Relaxed structures from a DFT study of these cases:
- Hf in place of one Ti atom 1.0 Å below the Si-terminated C54-TiSi2(111) surface; axes a < b < c
- Hf in place of one Ti atom 1.8 Å below the Si-terminated C54-TiSi2(111) surface; axes a < b < c
- Hf in place of one Ti atom 4.7 Å below the Si-terminated C54-TiSi2(111) surface; axes a < b < c

They can include metastable forms, forms that only their symmetry keeps from distorting, and reference structures, such as a clean host or a free molecule. Many lattices were held, and may come from another functional. Learned potentials proposed many of the starting structures, and made any amorphous part.

A slab (1 Hf, 36 Si and 17 Ti atoms), relaxed in rev-vdW-DF2 with the first 15 atoms held:
54
Lattice="7.6399 0 0 -3.5942 8.9087 0 0 0 24.4" pbc="T T F"
Si 1.923 2.756 5.5
Si -1.822 5.725 5.5
Si 2.073 8.695 5.5
Si 4.988 2.775 6.434
Si 1.243 5.744 6.434
Si -2.502 8.714 6.434
Ti 3.425 0.784 6.756
Ti -0.319 3.754 6.756
Ti 3.576 6.724 6.756
Ti 6.49 0.804 7.689
Ti 2.746 3.773 7.689
Ti -0.999 6.743 7.689
Si 1.183 1.783 8.011
Si 5.079 4.752 8.011
Si 1.334 7.722 8.011
Si 4.259 1.828 8.929
Si 0.513 4.796 8.927
Si 4.409 7.767 8.929
Si -1.105 2.857 9.216
Si 2.789 5.828 9.212
Si -0.955 8.798 9.214
Si 1.945 2.859 10.142
Si -1.799 5.826 10.139
Si 2.093 8.802 10.142
Ti 0.388 0.864 10.511
Ti 4.285 3.834 10.504
Ti 0.539 6.802 10.499
Ti 3.432 0.911 11.426
Ti -0.312 3.876 11.422
Ti 3.582 6.85 11.416
Si 5.78 1.848 11.742
Si 2.033 4.817 11.721
Si -1.713 7.783 11.715
Si 1.239 1.919 12.699
Si 5.133 4.893 12.69
Si 1.386 7.845 12.696
Si 3.512 2.937 12.995
Si -0.234 5.901 12.975
Si 3.649 8.874 12.985
Si -0.888 8.867 13.749
Si -1.078 2.981 13.798
Si 2.85 5.918 13.766
Ti 1.28 3.937 14.341
Ti -2.464 6.909 14.35
Ti 5.013 0.958 14.353
Ti 4.369 4.051 15.125
Ti 0.631 6.924 15.124
Hf 0.465 1.046 15.262
Si 2.874 2.144 15.539
Si -0.953 5.062 15.481
Si 2.912 7.955 15.483
Si 2.691 5.637 16.137
Si -0.854 8.696 16.124
Si 6.354 2.765 16.197

A slab (1 Hf, 36 Si and 17 Ti atoms), relaxed in rev-vdW-DF2 with the first 15 atoms held:
54
Lattice="7.6399 0 0 -3.5942 8.9087 0 0 0 24.4" pbc="T T F"
Si 1.923 2.756 5.5
Si -1.822 5.725 5.5
Si 2.073 8.695 5.5
Si 4.988 2.775 6.434
Si 1.243 5.744 6.434
Si -2.502 8.714 6.434
Ti 3.425 0.784 6.756
Ti -0.319 3.754 6.756
Ti 3.576 6.724 6.756
Ti 6.49 0.804 7.689
Ti 2.746 3.773 7.689
Ti -0.999 6.743 7.689
Si 1.183 1.783 8.011
Si 5.079 4.752 8.011
Si 1.334 7.722 8.011
Si 4.259 1.83 8.929
Si 0.514 4.797 8.925
Si 4.409 7.769 8.927
Si -1.105 2.858 9.213
Si 2.79 5.827 9.213
Si -0.952 8.8 9.215
Si 1.946 2.859 10.144
Si -1.799 5.822 10.136
Si 2.097 8.799 10.144
Ti 0.391 0.864 10.509
Ti 4.285 3.834 10.508
Ti 0.54 6.801 10.501
Ti 3.434 0.914 11.432
Ti -0.311 3.887 11.414
Ti 3.584 6.846 11.416
Si 5.785 1.851 11.727
Si 2.035 4.817 11.724
Si -1.709 7.776 11.699
Si 1.234 1.923 12.709
Si 5.131 4.892 12.699
Si 1.39 7.831 12.69
Si 3.487 2.96 13.001
Si -0.232 5.905 12.995
Si 3.676 8.856 12.994
Si -1.03 3.004 13.744
Si -0.959 8.873 13.727
Si 2.856 5.923 13.767
Ti 1.276 3.954 14.359
Ti -2.459 6.898 14.363
Hf 5.019 0.978 14.457
Ti 0.488 1.016 15.143
Ti 0.65 6.962 15.145
Ti 4.386 4.006 15.15
Si -0.933 5.093 15.521
Si 3.01 7.979 15.545
Si 2.746 2.173 15.578
Si -1.068 2.781 16.111
Si 2.749 5.662 16.133
Si -0.935 8.719 16.089

A slab (1 Hf, 36 Si and 17 Ti atoms), relaxed in rev-vdW-DF2 with the first 15 atoms held:
54
Lattice="7.6399 0 0 -3.5942 8.9087 0 0 0 24.4" pbc="T T F"
Si 1.923 2.756 5.5
Si -1.822 5.725 5.5
Si 2.073 8.695 5.5
Si 4.988 2.775 6.434
Si 1.243 5.744 6.434
Si -2.502 8.714 6.434
Ti 3.425 0.784 6.756
Ti -0.319 3.754 6.756
Ti 3.576 6.724 6.756
Ti 6.49 0.804 7.689
Ti 2.746 3.773 7.689
Ti -0.999 6.743 7.689
Si 1.183 1.783 8.011
Si 5.079 4.752 8.011
Si 1.334 7.722 8.011
Si 4.277 1.843 8.906
Si 0.51 4.809 8.931
Si 4.405 7.759 8.935
Si -1.093 2.859 9.226
Si 2.794 5.823 9.225
Si -0.974 8.786 9.171
Si 1.917 2.899 10.131
Si -1.805 5.826 10.15
Si 2.13 8.783 10.136
Ti 0.41 0.861 10.529
Ti 4.289 3.829 10.529
Ti 0.541 6.806 10.529
Hf 3.44 0.914 11.444
Ti -0.311 3.902 11.441
Ti 3.573 6.839 11.444
Si 2.028 4.817 11.747
Si 5.856 1.855 11.756
Si -1.738 7.734 11.774
Si 5.136 4.895 12.732
Si 1.211 1.939 12.757
Si 1.41 7.828 12.758
Si -0.23 5.902 13.043
Si 3.668 8.867 13.029
Si 3.5 2.992 13.064
Si -1.057 2.972 13.797
Si 2.848 5.908 13.79
Si -0.921 8.863 13.835
Ti 5.016 0.978 14.383
Ti 1.271 3.948 14.41
Ti -2.479 6.896 14.406
Ti 0.478 1.029 15.184
Ti 4.381 4.006 15.198
Ti 0.63 6.967 15.191
Si 2.794 2.106 15.545
Si -0.944 5.073 15.543
Si 2.944 8.048 15.525
Si 6.504 2.729 16.155
Si 2.758 5.714 16.152
Si -0.981 8.678 16.188
